Relaxed structures from a DFT study of an O vacancy in amorphous Ga-Zn oxide (Ga:Zn = 1:1)

They can include metastable forms and reference structures, such as a clean host or a free molecule. Learned potentials proposed many of the starting structures, and made any amorphous part.

A periodic cell (Ga36O89Zn36, charge +2), relaxed in r2SCAN:
161
Lattice="12.5286 0 0 0 12.5286 0 0 0 12.5286" pbc="T T T"
O 8.799 10.073 0.034
Zn 9.101 4.535 0.136
O 2.384 2.441 0.219
O 1.433 8.478 0.254
O 4.251 0.395 0.45
O 7.349 1.052 0.488
Ga 11.797 3.069 0.549
Ga 2.889 7.3 0.451
O 9.939 2.805 0.611
O 3.354 5.346 0.593
O 4.308 8.53 0.732
O 0.047 4.788 0.977
O 5.604 3.824 1.149
O 11.393 7.566 1.149
O 12.087 10.363 1.055
Ga 6.884 6.523 1.464
Ga 7.863 9.797 1.593
O 7.954 7.958 1.697
Ga 0.28 8.721 1.657
Zn 9.115 1.435 1.778
Zn 6.288 2.204 1.777
O 8.378 5.388 1.775
Zn 12.112 12.267 1.75
O 12.406 2.027 1.931
Zn 9.707 7.17 2.051
O 6.112 10.344 2.059
O 10.134 12.425 2.059
Zn 1.821 2.273 2.193
Ga 4.292 4.708 2.175
O 2.037 6.909 2.223
Ga 4.376 9.659 2.157
Ga 1.242 5.267 2.381
O 3.198 10.995 2.43
Zn 4.117 0.153 2.462
O 5.447 6.295 2.59
O 2.572 4.06 2.782
O 5.923 0.721 2.984
O 7.931 2.531 2.998
O 8.599 10.273 3.196
Ga 8.52 4.279 3.323
O 3.013 1.396 3.419
O 0.742 9.037 3.427
Zn 11.295 2.659 3.498
O 10.304 4.247 3.546
O 0.481 12.21 3.479
O 5.061 3.78 3.729
Zn 1.753 10.827 3.7
Zn 6.563 11.238 3.735
O 10.34 7.533 3.839
O 4.057 8.714 3.796
Ga 9.677 11.779 3.751
O 0.409 5.328 4.035
Ga 5.48 7.532 3.975
Zn 2.194 7.765 3.97
Ga 6.973 1.467 4.375
Zn 8.852 8.735 4.446
O 10.57 0.942 4.542
Ga 3.878 2.545 4.508
Zn 11.064 5.811 4.499
Zn 11.668 8.914 4.529
O 7.648 5.237 4.641
O 6.895 8.433 4.601
O 7.979 12.385 4.628
Ga 12.421 0.692 4.844
O 0.282 2.502 4.772
O 10.613 10.538 4.841
Ga 5.897 4.834 4.974
Ga 1.117 4.078 5.218
O 4.883 6.347 5.247
O 5.524 11.247 5.415
O 5.255 1.692 5.507
Zn 4.171 9.893 5.516
O 2.333 10.52 5.553
O 2.796 3.505 5.674
O 7.778 2.4 5.825
O 2.272 7.133 5.793
Zn 9.529 1.645 6.098
O 10.398 5.508 6.331
Zn 8.581 6.024 6.279
O 12.067 8.046 6.27
O 9.023 8.082 6.382
Zn 4.639 0.057 6.494
Zn 6.906 8.328 6.534
Zn 7.416 11.767 6.488
O 12.513 12.382 6.544
O 5.59 4.103 6.63
Zn 10.677 11.322 6.553
Ga 3.871 7.02 6.674
O 0.551 4.978 6.782
Ga 0.827 6.888 6.933
O 4.735 8.613 6.944
Ga 1.636 11.501 6.885
Ga 6.372 2.386 7.029
O 10.865 2.574 7.133
O 2.858 0.345 7.208
O 9.26 12.476 7.177
Zn 3.55 4.078 7.281
Ga 11.355 4.315 7.314
Ga 10.574 8.126 7.341
O 7.053 6.517 7.4
O 7.164 10.041 7.502
O 6.311 0.558 7.679
Zn 11.949 1.261 7.968
O 4.025 5.786 8.033
O 10.469 9.989 8.031
Ga 5.905 5.252 8.15
O 4.017 2.595 8.462
Ga 2.576 1.503 8.614
O 1.39 7.417 8.583
Zn 5.391 9.392 8.578
Ga 8.653 10.004 8.602
O 1.419 10.903 8.621
O 0.93 2.246 8.709
O 6.623 3.353 8.727
O 11 7.384 8.935
O 4.664 11.184 8.877
Zn 9.384 0.394 9.066
O 11.673 4.467 9.143
O 9.063 5.389 9.15
Zn 11.999 10.769 9.223
Zn 7.884 6.899 9.312
Ga 6.248 12.131 9.332
O 11.406 0.075 9.469
Zn 8.438 3.683 9.585
Ga 2.952 11.297 9.636
O 8.021 11.494 9.623
Ga 5.287 2.584 9.793
O 8.403 8.654 9.806
O 6.202 5.863 9.863
Ga 10.696 5.85 9.916
Zn 0.047 8.142 9.882
O 9.146 1.976 9.998
Ga 0.467 3.536 9.983
Zn 2.057 6.264 9.958
O 2.809 0.581 10.213
O 2.032 4.355 10.42
O 5.625 8.715 10.363
O 5.909 1.019 10.505
O 0.171 6.472 10.902
Ga 5.184 7.015 10.868
O 12.023 9.753 10.855
Zn 12.344 0.69 11.007
O 4.684 3.702 11.092
O 3.385 7.047 11.124
Zn 7.526 9.834 11.101
O 2.857 10.521 11.247
O 12.253 2.585 11.371
O 7.696 3.782 11.545
O 6.044 11.031 11.535
Zn 8.41 1.887 11.681
O 10.332 5.659 11.748
Zn 4.536 9.754 11.703
Ga 3.006 3.966 11.935
Ga 6.09 4.47 12.004
Zn 1.089 10.33 12.046
Ga 2.634 0.707 12.106
Ga 5.908 0.161 12.233
O 6.167 6.293 12.336
Zn 10.665 9.891 12.343
O 0.944 12.434 12.351
Ga 11.922 6.251 12.506

A periodic cell (Ga36O89Zn36, charge +2), relaxed in HSE06:
161
Lattice="12.5286 0 0 0 12.5286 0 0 0 12.5286" pbc="T T T"
Zn 9.101 4.542 0.136
O 8.807 10.071 0.05
O 2.393 2.438 0.199
O 1.444 8.493 0.27
O 4.255 0.397 0.438
O 7.342 1.058 0.474
Ga 2.891 7.307 0.454
O 9.932 2.8 0.608
Ga 11.788 3.075 0.558
O 3.357 5.348 0.588
O 4.304 8.536 0.737
O 0.034 4.794 0.986
O 5.596 3.818 1.145
O 11.397 7.576 1.14
O 12.089 10.368 1.056
Ga 6.889 6.524 1.456
Ga 7.868 9.793 1.604
O 7.959 7.955 1.687
Ga 0.281 8.729 1.655
Zn 9.095 1.427 1.77
Zn 6.293 2.202 1.776
O 8.374 5.386 1.774
Zn 12.088 12.247 1.789
O 12.404 2.043 1.936
Zn 9.713 7.182 2.051
O 6.12 10.329 2.072
O 10.121 12.428 2.084
Zn 1.829 2.283 2.169
Ga 4.294 4.715 2.165
O 2.031 6.903 2.218
Ga 4.384 9.657 2.161
Zn 4.117 0.159 2.449
Ga 1.241 5.265 2.381
O 3.218 10.992 2.45
O 5.456 6.296 2.582
O 2.576 4.066 2.761
O 5.925 0.722 2.989
O 7.926 2.533 3
O 8.599 10.268 3.204
Ga 8.518 4.278 3.318
O 3.021 1.411 3.399
O 0.74 9.036 3.424
Zn 11.308 2.665 3.516
O 10.298 4.242 3.537
O 0.485 12.214 3.495
O 5.056 3.793 3.722
Zn 1.759 10.83 3.706
Zn 6.557 11.251 3.733
O 10.345 7.528 3.839
O 4.067 8.706 3.792
Ga 9.666 11.773 3.766
O 0.409 5.307 4.031
Ga 5.484 7.524 3.969
Zn 2.198 7.767 3.962
Ga 6.976 1.467 4.374
Ga 3.877 2.556 4.489
Zn 11.062 5.799 4.5
Zn 8.854 8.726 4.451
Zn 11.671 8.909 4.537
O 10.571 0.939 4.553
O 7.646 5.22 4.642
O 6.903 8.403 4.6
O 7.977 12.386 4.628
O 0.278 2.495 4.798
O 10.614 10.538 4.846
Ga 12.413 0.689 4.855
Ga 5.897 4.832 4.971
Ga 1.114 4.072 5.223
O 4.886 6.344 5.238
O 5.516 11.253 5.412
O 5.254 1.709 5.495
Zn 4.174 9.888 5.515
O 2.339 10.531 5.56
O 2.799 3.514 5.656
O 7.777 2.388 5.827
O 2.273 7.136 5.792
Zn 9.532 1.641 6.112
O 10.396 5.488 6.329
Zn 8.582 6.021 6.278
O 12.066 8.036 6.28
O 9.033 8.074 6.391
Zn 4.634 0.077 6.474
Zn 6.908 8.32 6.53
Zn 7.408 11.77 6.489
O 12.516 12.38 6.55
O 5.598 4.105 6.626
Zn 10.673 11.319 6.558
Ga 3.875 7.018 6.66
O 0.546 4.979 6.776
Ga 0.834 6.886 6.934
O 4.736 8.605 6.94
Ga 1.64 11.507 6.888
Ga 6.373 2.39 7.022
O 10.867 2.576 7.147
O 2.856 0.35 7.211
O 9.257 12.471 7.181
Zn 3.564 4.067 7.266
Ga 11.358 4.314 7.317
O 7.055 6.513 7.404
Ga 10.578 8.128 7.351
O 7.168 10.034 7.493
O 6.299 0.567 7.67
Zn 11.957 1.264 7.973
O 4.03 5.782 8.008
O 10.462 9.987 8.036
Ga 5.899 5.26 8.145
O 4.005 2.601 8.468
Ga 2.577 1.5 8.62
O 1.38 7.408 8.585
Zn 5.389 9.391 8.574
Ga 8.645 9.996 8.597
O 1.425 10.911 8.619
O 0.931 2.233 8.745
O 6.607 3.352 8.719
O 10.986 7.381 8.945
O 4.67 11.18 8.883
Zn 9.382 0.382 9.077
O 11.684 4.479 9.143
O 9.059 5.384 9.16
Zn 12.001 10.781 9.232
Zn 7.878 6.895 9.318
Ga 6.243 12.139 9.315
O 11.403 0.08 9.475
Zn 8.415 3.679 9.58
Ga 2.958 11.296 9.633
O 8.005 11.487 9.61
Ga 5.281 2.584 9.788
O 8.389 8.659 9.803
Ga 10.686 5.843 9.914
O 6.189 5.866 9.857
Zn 0.035 8.128 9.889
O 9.121 1.97 9.988
Ga 0.467 3.545 9.993
Zn 2.053 6.274 9.974
O 2.829 0.576 10.205
O 2.029 4.359 10.429
O 5.613 8.707 10.356
O 5.898 1.014 10.492
O 12.026 9.753 10.849
O 0.18 6.477 10.921
Ga 5.183 7.015 10.87
Zn 12.35 0.715 11.004
O 4.688 3.696 11.093
O 3.39 7.045 11.135
Zn 7.545 9.856 11.107
O 2.863 10.513 11.232
O 12.243 2.604 11.379
O 7.693 3.795 11.548
O 6.051 11.026 11.555
Zn 8.425 1.915 11.689
O 10.338 5.658 11.746
Zn 4.54 9.75 11.696
Ga 3.012 3.969 11.932
Ga 6.085 4.467 12.008
Zn 1.098 10.335 12.041
Ga 2.643 0.706 12.091
Ga 5.908 0.162 12.217
O 6.171 6.287 12.333
Zn 10.675 9.887 12.338
O 0.96 12.435 12.321
Ga 11.919 6.251 12.509

A periodic cell (Ga36O89Zn36, charge +2), relaxed in r2SCAN:
161
Lattice="12.5286 0 0 0 12.5286 0 0 0 12.5286" pbc="T T T"
O 8.787 10.055 0.028
Zn 9.093 4.538 0.134
O 2.369 2.45 0.206
O 1.413 8.482 0.246
O 4.228 0.398 0.446
Ga 2.872 7.314 0.438
O 7.339 1.095 0.477
Ga 11.781 3.07 0.544
O 9.925 2.804 0.598
O 3.349 5.365 0.571
O 4.284 8.547 0.733
O 0.02 4.793 0.973
O 5.641 3.928 1.136
O 11.373 7.576 1.135
O 12.074 10.364 1.053
Ga 6.879 6.509 1.463
Ga 7.844 9.787 1.578
O 7.942 7.948 1.722
Ga 0.266 8.721 1.653
Zn 12.091 12.269 1.745
Zn 9.084 1.424 1.761
Zn 6.288 2.296 1.76
O 8.38 5.383 1.778
O 12.392 2.027 1.925
Zn 9.698 7.168 2.055
O 6.113 10.306 2.137
O 10.112 12.42 2.057
Zn 1.815 2.272 2.175
Ga 4.279 4.742 2.159
O 2.019 6.909 2.212
Ga 4.358 9.676 2.159
Ga 1.224 5.266 2.37
O 3.174 11.007 2.421
Zn 4.127 0.145 2.478
O 5.445 6.334 2.604
O 2.562 4.064 2.748
O 5.847 0.862 2.933
O 7.943 2.522 2.995
O 8.633 10.222 3.176
Ga 8.517 4.265 3.326
O 2.971 1.385 3.417
O 0.739 9.035 3.42
Zn 11.277 2.646 3.486
O 0.437 12.194 3.487
O 10.3 4.241 3.557
O 5.029 3.815 3.715
Zn 1.737 10.838 3.692
Ga 9.659 11.766 3.745
O 10.359 7.524 3.837
O 4.03 8.73 3.803
O 0.404 5.323 4.03
Ga 5.484 7.588 3.971
Zn 2.186 7.759 3.959
Zn 6.672 10.79 3.968
Ga 6.939 1.38 4.329
O 10.538 0.924 4.543
Ga 3.871 2.538 4.473
Zn 11.061 5.802 4.501
Zn 8.907 8.729 4.47
Zn 11.685 8.918 4.534
O 7.647 5.248 4.637
O 6.855 8.604 4.601
O 7.928 12.296 4.613
Ga 12.393 0.689 4.847
O 0.245 2.498 4.784
O 10.579 10.512 4.853
Ga 5.89 4.853 4.951
Ga 1.103 4.068 5.211
O 4.94 6.402 5.263
O 5.213 1.683 5.507
Zn 4.097 9.89 5.549
O 5.47 11.22 5.458
O 2.787 3.506 5.646
O 2.27 10.512 5.557
O 7.742 2.341 5.779
O 2.271 7.12 5.782
Zn 9.507 1.654 6.089
O 10.39 5.509 6.333
Zn 8.571 6.003 6.302
O 12.059 8.044 6.273
O 9.007 8.068 6.378
Zn 4.606 0.062 6.494
Zn 6.894 8.332 6.546
Zn 7.411 11.8 6.52
O 5.585 4.113 6.605
Zn 10.655 11.323 6.553
O 12.48 12.385 6.551
Ga 3.866 7.019 6.672
O 0.539 4.973 6.774
Ga 0.823 6.881 6.926
Ga 1.598 11.504 6.894
Ga 6.346 2.388 6.991
O 4.713 8.617 6.962
O 10.832 2.577 7.137
O 2.829 0.338 7.218
O 9.248 12.484 7.182
Zn 3.541 4.067 7.254
Ga 11.347 4.311 7.31
Ga 10.563 8.125 7.341
O 7.037 6.524 7.404
O 7.158 10.047 7.503
O 6.293 0.569 7.676
Zn 11.921 1.268 7.973
O 4.013 5.772 8.018
O 10.448 9.988 8.031
Ga 5.889 5.248 8.145
O 4 2.596 8.454
Ga 2.552 1.513 8.613
O 1.381 7.413 8.575
Zn 5.377 9.412 8.578
Ga 8.637 10.005 8.614
O 1.397 10.897 8.628
O 0.906 2.259 8.697
O 6.602 3.358 8.706
O 10.987 7.389 8.937
O 4.653 11.197 8.9
Zn 9.371 0.393 9.073
O 11.66 4.473 9.139
O 9.044 5.394 9.124
Zn 11.978 10.767 9.231
Zn 7.865 6.9 9.319
Ga 6.235 12.152 9.324
O 11.39 0.074 9.473
Zn 8.424 3.685 9.56
Ga 2.93 11.309 9.638
O 7.996 11.497 9.63
Ga 5.274 2.584 9.783
O 8.385 8.652 9.81
O 6.173 5.867 9.866
Ga 10.672 5.851 9.904
Zn 0.042 8.138 9.881
O 9.131 1.984 9.981
Ga 0.457 3.545 9.98
Zn 2.053 6.265 9.952
O 2.776 0.59 10.21
O 2.029 4.356 10.409
O 5.615 8.748 10.366
O 5.892 1.02 10.508
O 0.172 6.471 10.901
Ga 5.172 7.05 10.866
O 12.007 9.745 10.854
Zn 12.332 0.695 11.007
O 4.681 3.696 11.094
O 3.373 7.071 11.111
Zn 7.499 9.833 11.105
O 2.838 10.532 11.249
O 12.241 2.59 11.364
O 7.695 3.81 11.517
O 6.045 11.027 11.62
Zn 8.406 1.911 11.67
O 10.315 5.669 11.735
Zn 4.52 9.785 11.717
Ga 3.001 3.972 11.927
Ga 6.091 4.521 11.953
Zn 1.071 10.337 12.046
Ga 2.619 0.709 12.107
Ga 5.897 0.183 12.253
O 6.177 6.34 12.321
Zn 10.653 9.87 12.347
O 0.924 12.44 12.356
Ga 11.906 6.257 12.495

A periodic cell (Ga36O89Zn36, charge +2), relaxed in HSE06:
161
Lattice="12.5286 0 0 0 12.5286 0 0 0 12.5286" pbc="T T T"
O 8.789 10.056 0.04
Zn 9.094 4.544 0.132
O 2.38 2.447 0.188
O 1.423 8.496 0.263
O 4.231 0.395 0.437
Ga 2.876 7.322 0.443
O 7.332 1.096 0.467
O 9.92 2.8 0.595
Ga 11.774 3.075 0.552
O 3.354 5.368 0.568
O 4.281 8.557 0.734
O 0.013 4.797 0.979
O 12.069 10.367 1.05
O 5.63 3.916 1.135
O 11.378 7.579 1.128
Ga 6.884 6.511 1.457
Ga 0.262 8.731 1.649
Ga 7.851 9.781 1.589
O 7.949 7.944 1.711
Zn 9.066 1.416 1.754
Zn 6.293 2.29 1.766
O 8.376 5.381 1.776
Zn 12.066 12.249 1.779
O 12.39 2.041 1.929
Zn 9.705 7.173 2.054
O 6.12 10.293 2.138
O 10.098 12.421 2.081
Zn 1.821 2.281 2.155
Ga 4.281 4.746 2.152
O 2.021 6.902 2.208
Ga 4.365 9.675 2.161
Ga 1.225 5.266 2.37
O 3.194 11.005 2.441
Zn 4.128 0.153 2.471
O 5.454 6.335 2.596
O 2.565 4.069 2.728
O 5.851 0.862 2.945
O 7.942 2.522 3
O 8.628 10.221 3.187
Ga 8.516 4.264 3.321
O 2.978 1.4 3.402
O 0.734 9.036 3.414
Zn 11.29 2.655 3.502
O 10.295 4.239 3.544
O 0.44 12.199 3.499
O 5.022 3.826 3.712
Zn 1.742 10.842 3.697
O 10.359 7.519 3.836
O 4.04 8.722 3.798
Ga 9.648 11.764 3.763
O 0.405 5.304 4.025
Ga 5.487 7.58 3.966
Zn 2.188 7.763 3.951
Zn 6.668 10.798 3.965
Ga 6.943 1.38 4.334
Ga 3.872 2.546 4.462
Zn 11.06 5.792 4.501
Zn 8.903 8.718 4.473
Zn 11.684 8.913 4.54
O 10.54 0.922 4.554
O 7.646 5.232 4.635
O 6.858 8.586 4.597
O 7.927 12.297 4.619
O 0.243 2.492 4.806
Ga 12.387 0.687 4.856
Ga 5.889 4.849 4.949
O 10.58 10.514 4.856
Ga 1.102 4.062 5.213
O 4.945 6.399 5.255
O 5.21 1.696 5.505
Zn 4.103 9.884 5.548
O 5.468 11.221 5.458
O 2.789 3.513 5.632
O 2.279 10.524 5.563
O 7.74 2.328 5.786
O 2.272 7.124 5.781
Zn 9.511 1.649 6.104
O 10.389 5.489 6.33
Zn 8.572 5.998 6.299
O 12.057 8.032 6.28
O 9.014 8.06 6.384
Zn 4.606 0.074 6.484
Zn 6.896 8.326 6.54
Zn 7.405 11.805 6.531
O 5.594 4.114 6.602
Zn 10.653 11.321 6.558
O 12.484 12.383 6.554
Ga 3.87 7.018 6.659
O 0.537 4.974 6.766
Ga 0.829 6.879 6.925
Ga 1.603 11.509 6.896
Ga 6.344 2.389 6.988
O 4.714 8.609 6.959
O 10.838 2.58 7.148
O 2.828 0.341 7.224
Zn 3.556 4.056 7.241
O 9.247 12.48 7.188
Ga 11.352 4.31 7.313
Ga 10.565 8.125 7.346
O 7.039 6.521 7.403
O 7.162 10.039 7.498
O 6.282 0.575 7.679
Zn 11.93 1.27 7.976
O 4.018 5.77 7.994
O 10.442 9.983 8.033
Ga 5.885 5.256 8.139
O 3.988 2.602 8.462
Ga 2.554 1.508 8.619
O 1.371 7.405 8.575
Zn 5.376 9.413 8.575
Ga 8.632 9.998 8.609
O 1.4 10.905 8.623
O 0.909 2.246 8.733
O 6.586 3.361 8.699
O 10.972 7.383 8.942
O 4.655 11.194 8.901
Zn 9.369 0.383 9.085
O 11.671 4.484 9.138
O 9.04 5.388 9.134
Zn 11.98 10.78 9.236
Zn 7.859 6.896 9.321
Ga 6.226 12.155 9.325
O 11.386 0.081 9.479
Zn 8.399 3.682 9.559
Ga 2.933 11.307 9.632
O 7.985 11.491 9.616
Ga 5.268 2.589 9.779
O 8.377 8.656 9.807
Ga 10.663 5.843 9.901
O 6.162 5.874 9.857
Zn 0.027 8.124 9.882
O 9.107 1.98 9.976
Ga 0.458 3.554 9.99
Zn 2.051 6.277 9.967
O 2.795 0.584 10.204
O 2.024 4.363 10.419
O 5.612 8.739 10.362
O 5.881 1.025 10.499
O 12.008 9.746 10.846
O 0.181 6.476 10.917
Ga 5.174 7.049 10.869
Zn 12.338 0.719 11.005
O 4.684 3.697 11.093
O 3.38 7.071 11.122
Zn 7.512 9.851 11.107
O 2.841 10.522 11.23
O 12.234 2.609 11.372
O 7.69 3.821 11.522
O 6.045 11.039 11.602
Zn 8.416 1.936 11.678
O 10.323 5.665 11.731
Zn 4.523 9.782 11.705
Ga 3.006 3.976 11.925
Ga 6.084 4.514 11.965
Zn 1.077 10.34 12.04
Ga 2.627 0.707 12.094
Ga 5.895 0.188 12.238
O 6.179 6.331 12.319
Zn 10.657 9.87 12.334
O 0.94 12.44 12.328
Ga 11.906 6.255 12.497

A periodic cell (Ga36O89Zn36, charge +2), relaxed in r2SCAN:
161
Lattice="12.5286 0 0 0 12.5286 0 0 0 12.5286" pbc="T T T"
O 8.822 10.038 0.039
Zn 9.178 4.588 0.102
O 2.406 2.437 0.213
O 4.244 0.358 0.443
O 1.141 7.733 0.391
O 7.355 1.031 0.484
Ga 2.933 7.136 0.526
O 9.98 2.846 0.635
Ga 11.831 3.206 0.578
O 3.396 5.25 0.586
O 4.162 8.549 0.748
O 0.112 4.92 1.025
O 11.177 7.816 0.961
O 12.239 10.373 0.968
O 5.649 3.825 1.191
Ga 6.891 6.495 1.477
Ga 0.2 8.722 1.649
Ga 7.867 9.784 1.585
O 7.919 7.95 1.731
Zn 12.149 12.324 1.708
Zn 9.192 1.457 1.786
Zn 6.324 2.186 1.774
O 8.407 5.387 1.77
O 12.429 2.083 1.918
Zn 9.682 7.136 2.004
O 10.182 12.419 2.041
O 6.114 10.317 2.073
Zn 1.84 2.246 2.203
Ga 4.301 4.705 2.213
Ga 4.375 9.647 2.181
Ga 1.342 5.269 2.429
O 2.47 6.726 2.421
O 3.191 10.985 2.424
Zn 4.129 0.138 2.459
O 5.471 6.28 2.612
O 2.603 3.979 2.812
O 5.937 0.704 2.982
O 7.966 2.511 2.996
O 8.637 10.259 3.175
Ga 8.544 4.265 3.308
O 3.022 1.353 3.443
O 0.767 8.963 3.383
Zn 11.331 2.663 3.504
O 10.327 4.239 3.54
O 0.487 12.199 3.454
Zn 1.758 10.817 3.697
Zn 6.575 11.225 3.733
Ga 9.706 11.764 3.73
O 5.079 3.772 3.752
O 10.388 7.509 3.776
O 4.108 8.742 3.837
Ga 5.502 7.523 3.988
Zn 2.266 7.766 4.006
O 0.449 5.324 4.052
Ga 6.994 1.449 4.368
Zn 8.87 8.694 4.395
O 10.586 0.93 4.528
Ga 3.881 2.54 4.502
Zn 11.093 5.799 4.483
Zn 11.687 8.893 4.52
O 7.67 5.216 4.633
O 6.923 8.42 4.608
O 8.001 12.363 4.616
Ga 12.434 0.673 4.835
O 0.309 2.482 4.778
O 10.669 10.539 4.82
Ga 5.921 4.823 4.988
Ga 1.142 4.06 5.233
O 4.929 6.345 5.279
O 5.545 11.243 5.423
O 5.271 1.69 5.503
Zn 4.191 9.889 5.547
O 2.334 10.498 5.548
O 2.817 3.484 5.703
O 7.798 2.374 5.822
O 2.306 7.113 5.81
Zn 9.548 1.62 6.09
O 10.416 5.49 6.312
Zn 8.604 6.014 6.25
O 12.091 8.033 6.251
O 9.055 8.068 6.332
Zn 4.637 0.064 6.465
Zn 6.943 8.306 6.538
Zn 10.675 11.305 6.542
Zn 7.42 11.741 6.477
O 12.523 12.367 6.537
O 5.624 4.09 6.648
Ga 3.895 7.004 6.702
O 0.565 4.96 6.792
Ga 0.846 6.867 6.917
Ga 1.638 11.478 6.887
Ga 6.398 2.368 7.028
O 4.758 8.599 6.96
O 10.889 2.55 7.115
O 2.87 0.312 7.219
O 9.26 12.456 7.18
Zn 3.588 4.051 7.307
Ga 11.358 4.3 7.307
Ga 10.587 8.112 7.316
O 7.114 6.5 7.421
O 7.179 10.018 7.51
O 6.305 0.534 7.671
Zn 11.966 1.245 7.966
O 10.469 9.978 8.026
O 4.066 5.765 8.055
Ga 5.953 5.24 8.16
O 4.041 2.558 8.485
O 1.473 7.421 8.539
Ga 2.607 1.453 8.644
Zn 5.416 9.353 8.596
Ga 8.66 9.994 8.62
O 1.403 10.876 8.621
O 6.676 3.322 8.732
O 0.948 2.171 8.786
O 11.034 7.36 8.887
O 4.659 11.128 8.93
Zn 9.373 0.384 9.07
O 11.672 4.408 9.126
Zn 11.972 10.757 9.24
O 9.138 5.389 9.251
Zn 7.947 6.875 9.347
Ga 6.239 12.108 9.309
O 11.398 0.065 9.477
Zn 8.495 3.678 9.611
O 8.005 11.479 9.635
Ga 2.933 11.221 9.658
Ga 5.341 2.555 9.792
Zn 0.104 8.127 9.782
O 8.411 8.65 9.826
O 6.243 5.845 9.873
Zn 2.103 6.26 9.933
O 9.176 1.957 10.026
Ga 0.503 3.558 9.972
Ga 10.813 5.846 9.972
O 2.847 0.504 10.23
O 2.097 4.337 10.374
O 5.611 8.687 10.383
O 5.92 0.973 10.506
O 0.147 6.4 10.748
O 12.049 9.673 10.838
Ga 5.195 6.978 10.865
Zn 12.289 0.812 10.985
O 4.744 3.655 11.106
Zn 7.527 9.828 11.124
O 3.401 6.995 11.16
O 2.745 10.359 11.236
O 12.282 2.681 11.406
O 7.744 3.788 11.574
O 6.022 10.969 11.612
Zn 8.435 1.892 11.711
Zn 4.499 9.714 11.711
O 10.487 5.681 11.826
Ga 3.05 3.925 11.896
Ga 6.126 4.446 12.039
Zn 0.988 10.493 11.975
Ga 2.641 0.726 12.1
Ga 5.915 0.129 12.238
O 0.913 12.515 12.318
O 6.161 6.277 12.353
Zn 10.676 9.622 12.362
Ga 12.133 6.447 12.496
